Relaxed structures from a DFT study of Mn on Hf's site in HfO2 (P21/c)

They can include metastable forms and reference structures, such as a clean host or a free molecule. Learned potentials proposed many of the starting structures, and made any amorphous part.

A periodic cell (Hf47MnO96, net moment 3 μB), relaxed in r2SCAN:
144
Lattice="-4.2421 10.3633 -5.2226 4.2421 10.3633 5.2226 11.0983 -5.1817 -5.2226" pbc="T T T"
Hf 7.716 7.567 -8.896
O 6.059 6.492 -7.933
O 6.658 3.976 -7.728
O 6.553 9.036 -7.64
O 8.483 1.728 -7.014
O 3.411 6.921 -7.044
O 8.474 6.904 -7.039
Mn 4.959 7.905 -6.988
Hf 5.095 2.825 -6.751
Hf -0.026 7.994 -6.736
Hf 7.31 0.223 -6.305
Hf 2.197 5.392 -6.298
Hf 7.251 5.467 -6.301
Hf 2.265 10.528 -6.331
Hf 7.277 10.539 -6.282
O 4.038 9.346 -6.096
O 9.014 -0.888 -5.986
O 3.92 4.339 -6.039
O 9.002 4.336 -6.036
O -1.203 9.496 -6.03
O 9.04 9.5 -6.033
O 5.708 6.677 -5.398
O 0.66 11.67 -5.355
O 10.844 -3.837 -5.319
O 10.837 1.333 -5.32
O 5.746 1.353 -5.334
O 0.617 6.517 -5.336
O 10.845 6.521 -5.344
O 5.737 11.718 -5.335
O 10.867 11.7 -5.338
O 6.215 3.885 -5.109
O 1.123 9.023 -5.115
O 6.385 9.188 -4.935
O 2.982 11.187 -4.471
O 8.039 0.844 -4.389
O 2.922 6.05 -4.416
O 8.011 6.057 -4.413
O -2.186 11.242 -4.406
O 8.097 11.284 -4.42
Hf 9.744 4.971 -4.151
Hf 9.772 -0.208 -4.099
Hf 4.652 4.996 -4.14
Hf 4.709 10.089 -4.144
Hf -0.458 10.153 -4.141
Hf 9.775 10.16 -4.138
Hf 9.747 15.334 -4.138
Hf 6.868 2.383 -3.7
Hf 11.99 2.37 -3.688
Hf 1.758 7.561 -3.694
Hf 6.86 7.603 -3.719
Hf 11.983 7.561 -3.7
Hf 1.783 12.698 -3.729
Hf 6.875 12.731 -3.702
Hf 11.989 12.748 -3.701
O 8.586 -1.767 -3.384
O 3.494 3.47 -3.423
O 8.594 3.45 -3.429
O -1.63 8.643 -3.42
O 3.478 8.636 -3.408
O 8.626 8.637 -3.418
O -1.665 13.843 -3.41
O 3.491 13.795 -3.437
O 8.582 13.841 -3.411
O 5.32 1.241 -2.723
O 10.426 1.237 -2.716
O 0.182 6.44 -2.716
O 5.302 6.438 -2.735
O 10.412 6.441 -2.731
O 0.191 11.624 -2.741
O 5.318 11.596 -2.726
O 10.418 11.642 -2.723
O 5.327 16.793 -2.715
O 5.802 -1.278 -2.503
O 0.677 3.924 -2.481
O 5.804 3.921 -2.497
O 10.898 3.923 -2.501
O 0.676 9.112 -2.497
O 10.921 9.122 -2.493
O 0.683 14.275 -2.51
O 5.785 14.285 -2.491
O 5.776 9.087 -2.445
O 2.51 1.722 -1.8
O 7.637 1.698 -1.816
O 12.723 1.717 -1.802
O 2.496 6.898 -1.801
O 7.611 6.917 -1.796
O 12.727 6.903 -1.805
O 2.516 12.059 -1.833
O 7.615 12.101 -1.79
O 2.508 17.263 -1.801
Hf -0.902 2.812 -1.511
Hf 4.238 2.8 -1.521
Hf 9.343 2.806 -1.521
Hf -0.907 8.01 -1.511
Hf 4.212 7.988 -1.507
Hf 9.327 7.996 -1.534
Hf -0.893 13.178 -1.531
Hf 4.223 13.161 -1.527
Hf 1.317 0.222 -1.079
Hf 1.322 5.404 -1.078
Hf 6.445 5.407 -1.099
Hf 11.541 5.397 -1.099
Hf 1.322 10.58 -1.086
Hf 6.436 10.585 -1.081
Hf 1.326 15.754 -1.092
O 3.045 4.305 -0.806
O 8.159 4.309 -0.813
O 13.263 4.317 -0.808
O 3.035 9.489 -0.791
O 8.166 9.513 -0.811
O 3.047 14.663 -0.808
O 4.872 6.51 -0.114
O 9.96 6.514 -0.117
O 4.867 11.707 -0.105
O 5.359 3.829 0.111
O 10.472 3.855 0.115
O 0.23 9.034 0.114
O 5.353 9.033 0.136
O 10.471 9.028 0.116
O 0.253 14.212 0.107
O 5.371 14.223 0.117
O 0.233 19.398 0.118
O 0.237 3.864 0.153
O 7.178 6.039 0.815
O 2.074 6.058 0.805
O 12.271 6.056 0.796
O 2.068 11.247 0.802
O 7.179 11.233 0.82
O 2.068 16.417 0.809
Hf 3.79 4.954 1.086
Hf 8.894 4.95 1.086
Hf 3.785 10.148 1.101
Hf 8.897 10.151 1.09
Hf 3.785 15.334 1.095
Hf 11.067 7.538 1.499
Hf 6.001 7.553 1.528
Hf 6.009 12.745 1.535
O 2.604 8.648 1.809
O 7.733 8.634 1.801
O 2.606 13.834 1.818
O 4.433 6.432 2.497
O 4.431 11.623 2.511
O 4.92 9.105 2.736
Hf 3.336 7.98 3.704

A periodic cell (Hf47MnO96, charge -1, net moment 4 μB), relaxed in r2SCAN:
144
Lattice="-4.2421 10.3633 -5.2226 4.2421 10.3633 5.2226 11.0983 -5.1817 -5.2226" pbc="T T T"
Hf 7.741 7.519 -8.891
O 6.064 6.564 -8.085
O 6.669 4.002 -7.672
O 6.666 9.138 -7.723
O 8.481 1.737 -7.01
O 3.368 6.911 -7.018
O 8.453 6.93 -7.025
Hf 5.142 7.935 -6.766
Hf 5.13 2.845 -6.731
Hf -0.024 7.986 -6.746
Hf 7.309 0.217 -6.309
Hf 2.199 5.405 -6.307
Hf 2.214 10.564 -6.302
Hf 7.309 10.583 -6.314
Mn 7.422 5.316 -6.112
O 9.034 -0.867 -6.036
O 3.899 4.31 -6.03
O 9.016 4.337 -6.027
O -1.19 9.493 -6.034
O 3.929 9.484 -6.031
O 9.041 9.526 -6.035
O 10.869 -3.863 -5.377
O 5.817 6.436 -5.393
O 5.735 1.298 -5.342
O 10.853 1.339 -5.335
O 0.62 6.517 -5.329
O 10.856 6.512 -5.332
O 0.631 11.697 -5.333
O 5.742 11.692 -5.335
O 10.843 11.71 -5.331
O 6.18 3.765 -5.056
O 1.119 9.023 -5.106
O 6.234 9.002 -5.119
O 8.054 0.866 -4.415
O 8.069 6.023 -4.406
O 2.948 6.057 -4.418
O -2.165 11.226 -4.427
O 2.937 11.22 -4.399
O 8.045 11.223 -4.401
Hf 4.682 4.954 -4.154
Hf 9.774 -0.226 -4.129
Hf 9.786 4.956 -4.126
Hf -0.454 10.148 -4.135
Hf 4.663 10.138 -4.146
Hf 9.775 10.152 -4.132
Hf 9.791 15.362 -4.098
Hf 6.873 2.355 -3.693
Hf 11.989 2.372 -3.699
Hf 6.881 7.535 -3.738
Hf 1.764 7.551 -3.696
Hf 11.986 7.559 -3.703
Hf 1.756 12.74 -3.694
Hf 6.894 12.742 -3.686
Hf 11.975 12.772 -3.68
O 8.566 -1.692 -3.414
O 8.601 3.449 -3.417
O 3.484 3.462 -3.417
O -1.621 8.635 -3.42
O 3.481 8.638 -3.419
O 8.604 8.623 -3.44
O -1.629 13.826 -3.425
O 3.484 13.82 -3.423
O 8.611 13.829 -3.415
O 5.306 6.445 -2.752
O 5.303 1.251 -2.722
O 10.414 1.268 -2.726
O 0.182 6.443 -2.717
O 10.419 6.438 -2.725
O 0.191 11.617 -2.724
O 5.307 11.623 -2.728
O 10.421 11.635 -2.722
O 5.297 16.801 -2.722
O 5.784 -1.257 -2.496
O 0.682 3.93 -2.499
O 5.795 3.929 -2.478
O 10.915 3.927 -2.496
O 0.684 9.109 -2.494
O 5.802 9.107 -2.51
O 10.903 9.112 -2.496
O 0.681 14.288 -2.496
O 5.794 14.294 -2.497
O 2.506 1.725 -1.809
O 7.617 1.723 -1.781
O 12.722 1.736 -1.796
O 2.503 6.903 -1.798
O 7.617 6.896 -1.82
O 12.727 6.913 -1.799
O 2.503 12.093 -1.796
O 7.625 12.095 -1.796
O 2.494 17.266 -1.8
Hf -0.883 2.807 -1.52
Hf 4.226 2.81 -1.521
Hf 9.338 2.805 -1.52
Hf -0.901 7.996 -1.524
Hf 4.229 7.992 -1.531
Hf 9.333 7.984 -1.529
Hf -0.952 13.144 -1.531
Hf 4.224 13.177 -1.524
Hf 1.33 0.22 -1.097
Hf 1.323 5.394 -1.08
Hf 6.441 5.4 -1.093
Hf 11.561 5.401 -1.08
Hf 1.324 10.587 -1.091
Hf 6.447 10.589 -1.101
Hf 1.307 15.758 -1.083
O 3.047 4.315 -0.806
O 8.162 4.317 -0.809
O 13.278 4.324 -0.806
O 3.048 9.497 -0.814
O 8.156 9.487 -0.817
O 3.041 14.686 -0.809
O 4.87 6.516 -0.123
O 9.968 6.513 -0.117
O 4.871 11.7 -0.123
O 0.24 3.841 0.114
O 5.36 3.847 0.119
O 10.473 3.842 0.115
O 0.236 9.027 0.107
O 5.359 9.027 0.109
O 10.47 9.019 0.111
O 0.242 14.214 0.124
O 5.351 14.214 0.114
O 0.25 19.4 0.123
O 2.065 6.047 0.817
O 7.178 6.047 0.809
O 12.269 6.04 0.812
O 2.066 11.228 0.811
O 7.178 11.226 0.807
O 2.05 16.421 0.822
Hf 3.788 4.956 1.098
Hf 8.905 4.966 1.087
Hf 3.79 10.146 1.082
Hf 8.902 10.144 1.084
Hf 3.773 15.336 1.089
Hf 6 7.552 1.523
Hf 11.121 7.559 1.529
Hf 6.01 12.742 1.516
O 2.611 8.642 1.799
O 7.719 8.634 1.798
O 2.612 13.819 1.798
O 4.425 6.439 2.499
O 4.438 11.623 2.479
O 4.921 9.107 2.724
Hf 3.346 8.003 3.711

A periodic cell (Hf47MnO96, charge -2, net moment 5 μB), relaxed in r2SCAN:
144
Lattice="-4.2421 10.3633 -5.2226 4.2421 10.3633 5.2226 11.0983 -5.1817 -5.2226" pbc="T T T"
Hf 7.742 7.527 -8.885
O 6.087 6.507 -8.028
O 6.627 3.885 -7.784
O 6.664 9.128 -7.722
O 8.481 1.725 -7.023
O 3.351 6.921 -7.012
O 8.47 6.977 -7.03
Hf 5.117 2.839 -6.747
Hf 5.134 7.938 -6.735
Hf -0.021 7.988 -6.747
Hf 7.31 0.217 -6.316
Hf 2.194 5.402 -6.305
Mn 7.358 5.353 -6.313
Hf 2.212 10.571 -6.306
Hf 7.307 10.584 -6.312
O 9.035 -0.869 -6.035
O 3.898 4.323 -6.042
O 9.122 4.301 -6.017
O -1.183 9.507 -6.046
O 3.929 9.489 -6.032
O 9.053 9.542 -6.047
O 10.862 -3.857 -5.36
O 5.733 1.301 -5.348
O 10.849 1.336 -5.329
O 0.609 6.519 -5.337
O 10.863 6.523 -5.329
O 5.645 6.56 -5.266
O 0.63 11.699 -5.336
O 5.732 11.7 -5.336
O 10.847 11.716 -5.328
O 6.165 3.777 -5.086
O 1.119 9.021 -5.11
O 6.258 9.043 -5.115
O 8.045 0.86 -4.413
O 2.909 6.023 -4.397
O -2.174 11.216 -4.415
O 2.931 11.213 -4.397
O 8.046 11.235 -4.406
O 8.055 6.049 -4.306
Hf 4.694 4.979 -4.162
Hf 9.727 4.966 -4.16
Hf 9.769 -0.226 -4.126
Hf -0.456 10.14 -4.133
Hf 4.666 10.133 -4.143
Hf 9.77 10.146 -4.131
Hf 9.783 15.339 -4.115
Hf 6.862 2.372 -3.712
Hf 11.985 2.383 -3.699
Hf 1.762 7.545 -3.696
Hf 6.872 7.525 -3.722
Hf 11.982 7.553 -3.699
Hf 1.753 12.735 -3.696
Hf 6.875 12.741 -3.694
Hf 11.968 12.764 -3.687
O 8.574 -1.707 -3.421
O 8.595 3.429 -3.421
O 3.487 3.455 -3.423
O -1.616 8.619 -3.44
O 3.487 8.623 -3.426
O 8.6 8.644 -3.425
O -1.618 13.821 -3.448
O 3.486 13.805 -3.436
O 8.557 13.846 -3.422
O 5.299 1.256 -2.728
O 10.412 1.262 -2.722
O 0.204 6.417 -2.727
O 5.296 6.431 -2.691
O 10.426 6.446 -2.715
O 0.189 11.613 -2.725
O 5.295 11.622 -2.727
O 10.408 11.604 -2.722
O 5.291 16.802 -2.725
O 5.787 -1.251 -2.498
O 0.686 3.918 -2.492
O 5.802 3.929 -2.489
O 10.903 3.927 -2.497
O 0.689 9.107 -2.503
O 5.788 9.118 -2.501
O 10.916 9.103 -2.495
O 0.688 14.292 -2.502
O 5.78 14.295 -2.497
O 2.504 1.735 -1.797
O 7.606 1.728 -1.783
O 12.721 1.747 -1.791
O 2.494 6.92 -1.783
O 7.588 6.943 -1.758
O 12.735 6.905 -1.798
O 2.494 12.095 -1.795
O 7.611 12.098 -1.797
O 2.49 17.279 -1.79
Hf -0.883 2.805 -1.517
Hf 4.228 2.817 -1.53
Hf 9.332 2.809 -1.527
Hf -0.894 8.004 -1.512
Hf 4.23 7.99 -1.525
Hf 9.33 7.985 -1.528
Hf -0.937 13.153 -1.534
Hf 4.217 13.169 -1.526
Hf 1.328 0.22 -1.093
Hf 1.321 5.397 -1.08
Hf 6.435 5.406 -1.086
Hf 11.548 5.4 -1.09
Hf 1.316 10.574 -1.08
Hf 6.445 10.587 -1.098
Hf 1.311 15.758 -1.078
O 3.056 4.331 -0.818
O 8.163 4.33 -0.82
O 13.274 4.323 -0.814
O 3.064 9.516 -0.822
O 8.165 9.51 -0.817
O 3.046 14.687 -0.822
O 4.863 6.523 -0.098
O 9.964 6.511 -0.114
O 4.873 11.701 -0.12
O 0.243 3.844 0.117
O 5.359 3.847 0.113
O 10.464 3.845 0.111
O 0.315 9.025 0.121
O 5.366 9.027 0.111
O 10.469 9.015 0.11
O 0.245 14.218 0.124
O 5.347 14.208 0.114
O 0.257 19.402 0.089
O 2.062 6.045 0.821
O 7.165 6.029 0.832
O 12.271 6.043 0.809
O 2.077 11.234 0.813
O 7.174 11.219 0.818
O 2.054 16.398 0.819
Hf 3.789 4.963 1.095
Hf 8.9 4.966 1.087
Hf 8.905 10.147 1.081
Hf 3.794 10.15 1.081
Hf 3.776 15.33 1.09
Hf 5.999 7.554 1.528
Hf 11.123 7.556 1.528
Hf 6.015 12.747 1.523
O 2.627 8.636 1.795
O 7.728 8.626 1.789
O 2.618 13.812 1.799
O 4.425 6.439 2.508
O 4.44 11.619 2.488
O 4.932 9.11 2.715
Hf 3.35 8.001 3.703
